Relaxed structures: Fm-3m NaCl(110) on P21/c La2Si2O7(011)

4 cells of NaCl(110) on 1 of La2Si2O7(011), with [001] along [100]; the film is strained by +0.5% and −2.3% in the plane and +0.5% along its normal. The learned potential PET-MAD placed the film on the substrate, for up to three pairs of terminations. DFT then relaxed up to 6 Å on each side of the interface, with the rest of the substrate held and the rest of the film rigid, and the same atoms of each slab alone.

The interface (40 Cl, 24 La, 40 Na, 84 O and 24 Si atoms), relaxed in r2SCAN+rVV10:
212
Lattice="5.4243 0 0 -0.0936 15.7818 0 0 0 56" pbc="T T F"
La 4.159 8.813 7.552
La 4.361 2.788 7.758
O 2.598 10.458 7.769
O 1.254 2.454 7.985
O -0.059 10.707 8.128
O 0.51 7.665 8.211
O 4.003 0.796 8.37
La 3.93 12.674 8.761
Si 1.398 10.665 8.862
O 2.923 4.249 8.956
O 0.158 4.462 9.028
O 3.037 7.548 9.076
Si 1.486 3.535 9.161
O 5.3 14.545 9.436
Si 1.482 7.847 9.502
O 1.75 12.05 9.594
Si 4.056 15.571 9.618
O 2.789 14.564 9.752
O 1.398 9.43 9.932
La 4.201 5.778 10.403
O 1.453 2.929 10.703
O 0.997 6.945 10.736
O 4.534 12.316 10.848
O 4.272 0.711 10.966
La 1.281 13.653 11.342
O 3.96 10.018 11.922
Si 1.524 3.777 12.09
O 2.748 4.847 12.088
O 3.736 7.356 12.175
Si 4.138 11.605 12.235
O 0.158 4.639 12.369
Si 4.211 0.273 12.517
Si 3.972 8.756 12.912
O 2.79 12.223 12.901
O -0.082 15.005 12.867
O 2.753 15.262 12.943
La 1.401 6.818 13.067
O -0.044 11.924 13.231
O 1.871 2.879 13.381
O 4.497 1.539 13.472
O 5.337 8.669 13.807
O 2.748 8.839 14.015
La 4.075 3.812 14.206
La 1.358 0.878 14.366
La 4.066 13.662 14.639
La 1.349 10.728 14.799
O 2.677 5.701 14.99
O 0.087 5.87 15.197
O 0.927 13.001 15.533
O 3.553 11.661 15.624
O 0.044 2.616 15.773
La 4.023 7.722 15.938
O 2.634 2.317 16.104
Si 1.452 5.784 16.093
O 2.578 15.059 16.062
O -0.011 15.317 16.138
Si 1.214 14.267 16.487
O 5.299 9.881 16.595
Si 1.278 2.92 16.786
O 1.738 7.153 16.893
Si 3.943 10.743 16.889
O 2.71 9.691 16.998
O 1.448 4.509 17.095
La 4.108 0.986 17.578
O 1.217 13.835 18.05
O 0.888 2.108 18.121
O 4.537 7.585 18.164
O 4.113 11.64 18.235
La 1.317 8.707 18.707
O 3.976 5.184 19.19
O 2.715 0.002 19.286
O 3.686 2.54 19.392
Si 1.388 14.732 19.396
Si 4.147 6.773 19.499
O 0.031 15.594 19.69
Si 4.117 11.208 19.798
O 5.342 10.158 20.147
Si 3.973 3.909 20.192
O 2.79 7.377 20.181
O 2.753 10.415 20.223
La 1.401 1.971 20.347
O 5.38 7.077 20.512
O 1.778 13.814 20.661
O 4.404 12.474 20.752
O 5.337 3.823 21.087
O 2.748 3.993 21.295
La 3.982 14.747 21.486
La 1.264 11.813 21.645
La 4.066 8.816 21.919
La 1.349 5.881 22.079
O 2.677 0.854 22.27
O 0.087 1.024 22.477
O 0.927 8.154 22.813
O 3.553 6.814 22.904
O -0.049 13.551 23.053
La 4.023 2.875 23.218
Si 1.447 0.934 23.346
O 2.578 10.213 23.342
O -0.014 10.476 23.369
O 2.514 13.226 23.445
Si 1.202 9.434 23.759
O 5.27 5.059 23.926
O 1.684 2.364 24.039
Si 1.165 13.876 24.082
O 2.682 4.853 24.191
Si 3.905 5.92 24.201
O 1.372 15.475 24.37
La 4.02 11.826 24.952
O 1.098 9.013 25.317
O 0.716 13.192 25.466
O 4.414 2.732 25.55
O 3.991 6.71 25.643
La 1.232 3.869 25.797
O 4.135 0.235 26.352
O 2.501 10.908 26.562
Si 3.862 1.804 26.746
Si 1.226 9.915 26.688
O 3.527 13.408 26.71
O -0.016 10.939 26.907
O 2.269 2.036 27.01
Si 3.995 6.033 27.148
O 2.662 5.134 27.316
O 5.353 5.18 27.335
Si 3.899 14.792 27.426
La 1.351 12.824 27.589
O 1.349 8.86 27.899
O 4.646 2.079 28.146
O 5.271 14.704 28.302
La 1.316 6.804 28.429
O 3.978 7.038 28.434
O 2.687 15.058 28.485
La 1.16 0.956 28.711
Na 4.08 3.914 29.284
Cl 1.42 3.582 30.343
Na 4.102 11.265 30.54
Cl 1.385 11.564 30.474
Na 3.847 15.079 30.587
Na 4.022 7.528 30.706
Cl 1.315 7.488 31.135
Cl 1.15 15.374 31.207
Cl 4.062 5.456 32.534
Cl 4.041 1.543 32.565
Cl 4.054 9.495 32.601
Cl 3.995 13.219 32.591
Na 1.352 5.312 32.671
Na 1.345 9.571 32.745
Na 1.339 1.688 32.755
Na 1.286 13.286 32.766
Na 4.058 3.486 34.574
Na 4.056 7.4 34.6
Na 3.996 15.371 34.562
Cl 1.346 3.527 34.689
Cl 1.343 7.463 34.662
Cl 1.308 11.395 34.691
Na 4.02 11.399 34.7
Cl 1.283 15.329 34.712
Na 1.368 1.532 36.631
Cl 4.08 1.532 36.631
Na 1.344 5.477 36.631
Cl 4.056 5.477 36.631
Na 1.321 9.423 36.631
Cl 4.033 9.423 36.631
Na 1.297 13.368 36.631
Cl 4.009 13.368 36.631
Cl 1.356 3.505 38.603
Na 4.068 3.505 38.603
Cl 1.333 7.45 38.603
Na 4.045 7.45 38.603
Cl 1.309 11.395 38.603
Na 4.021 11.395 38.603
Cl 1.286 15.341 38.603
Na 3.998 15.341 38.603
Na 1.368 1.532 40.575
Cl 4.08 1.532 40.575
Na 1.344 5.477 40.575
Cl 4.056 5.477 40.575
Na 1.321 9.423 40.575
Cl 4.033 9.423 40.575
Na 1.297 13.368 40.575
Cl 4.009 13.368 40.575
Cl 1.356 3.505 42.546
Na 4.068 3.505 42.546
Cl 1.333 7.45 42.546
Na 4.045 7.45 42.546
Cl 1.309 11.395 42.546
Na 4.021 11.395 42.546
Cl 1.286 15.341 42.546
Na 3.998 15.341 42.546
Na 1.367 1.533 44.483
Cl 4.08 1.531 44.535
Na 1.344 5.478 44.483
Cl 4.056 5.476 44.535
Na 1.32 9.424 44.483
Cl 4.033 9.422 44.535
Na 1.297 13.369 44.483
Cl 4.009 13.367 44.535
Cl 1.355 3.505 46.458
Cl 1.332 7.451 46.458
Cl 1.309 11.396 46.458
Cl 1.285 15.341 46.458
Na 4.068 3.506 46.569
Na 4.045 7.452 46.569
Na 4.021 11.397 46.569
Na 3.998 15.343 46.569
Na 1.365 1.53 48.28
Na 1.341 5.476 48.28
Na 1.318 9.421 48.28
Na 1.295 13.367 48.28
Cl 4.08 1.532 48.493
Cl 4.056 5.477 48.493
Cl 4.033 9.423 48.493
Cl 4.009 13.368 48.493

The strained slab of Fm-3m NaCl(110) alone (40 Cl and 40 Na atoms), relaxed in r2SCAN+rVV10:
80
Lattice="5.4243 0 0 -0.0936 15.7818 0 0 0 32" pbc="T T F"
Cl 1.357 3.492 7.09
Cl 1.333 7.435 7.095
Cl 1.314 11.386 7.096
Cl 1.287 15.328 7.092
Na 4.067 3.494 7.3
Na 4.042 7.438 7.308
Na 4.026 11.384 7.307
Na 3.997 15.331 7.306
Na 1.37 1.525 9.019
Na 1.346 5.462 9.02
Na 1.325 9.415 9.021
Na 1.302 13.357 9.02
Cl 4.082 1.522 9.132
Cl 4.057 5.464 9.131
Cl 4.035 9.412 9.132
Cl 4.013 13.357 9.131
Cl 1.359 3.49 11.061
Na 4.071 3.494 11.112
Cl 1.336 7.435 11.061
Na 4.048 7.439 11.111
Cl 1.312 11.382 11.062
Na 4.024 11.384 11.11
Cl 1.29 15.327 11.058
Na 4.003 15.328 11.111
Na 1.372 1.519 13.048
Cl 4.084 1.519 13.048
Na 1.349 5.465 13.048
Cl 4.061 5.465 13.048
Na 1.325 9.41 13.048
Cl 4.037 9.41 13.048
Na 1.302 13.355 13.048
Cl 4.014 13.355 13.048
Cl 1.36 3.492 15.02
Na 4.072 3.492 15.02
Cl 1.337 7.437 15.02
Na 4.049 7.437 15.02
Cl 1.313 11.383 15.02
Na 4.026 11.383 15.02
Cl 1.29 15.328 15.02
Na 4.002 15.328 15.02
Na 1.372 1.519 16.991
Cl 4.084 1.519 16.991
Na 1.349 5.465 16.991
Cl 4.061 5.465 16.991
Na 1.325 9.41 16.991
Cl 4.037 9.41 16.991
Na 1.302 13.355 16.991
Cl 4.014 13.355 16.991
Cl 1.36 3.492 18.963
Na 4.072 3.492 18.963
Cl 1.337 7.437 18.963
Na 4.049 7.437 18.963
Cl 1.313 11.383 18.963
Na 4.026 11.383 18.963
Cl 1.29 15.328 18.963
Na 4.002 15.328 18.963
Na 1.372 1.52 20.899
Na 1.348 5.465 20.899
Na 1.325 9.411 20.899
Na 1.301 13.356 20.899
Cl 4.084 1.518 20.951
Cl 4.061 5.464 20.951
Cl 4.037 9.409 20.951
Cl 4.014 13.354 20.951
Cl 1.36 3.492 22.875
Cl 1.336 7.438 22.875
Cl 1.313 11.383 22.875
Cl 1.29 15.329 22.875
Na 4.072 3.494 22.986
Na 4.049 7.439 22.986
Na 4.026 11.385 22.986
Na 4.002 15.33 22.986
Na 1.369 1.518 24.697
Na 1.346 5.463 24.697
Na 1.322 9.408 24.697
Na 1.299 13.354 24.697
Cl 4.084 1.519 24.91
Cl 4.061 5.464 24.91
Cl 4.037 9.41 24.91
Cl 4.014 13.355 24.91
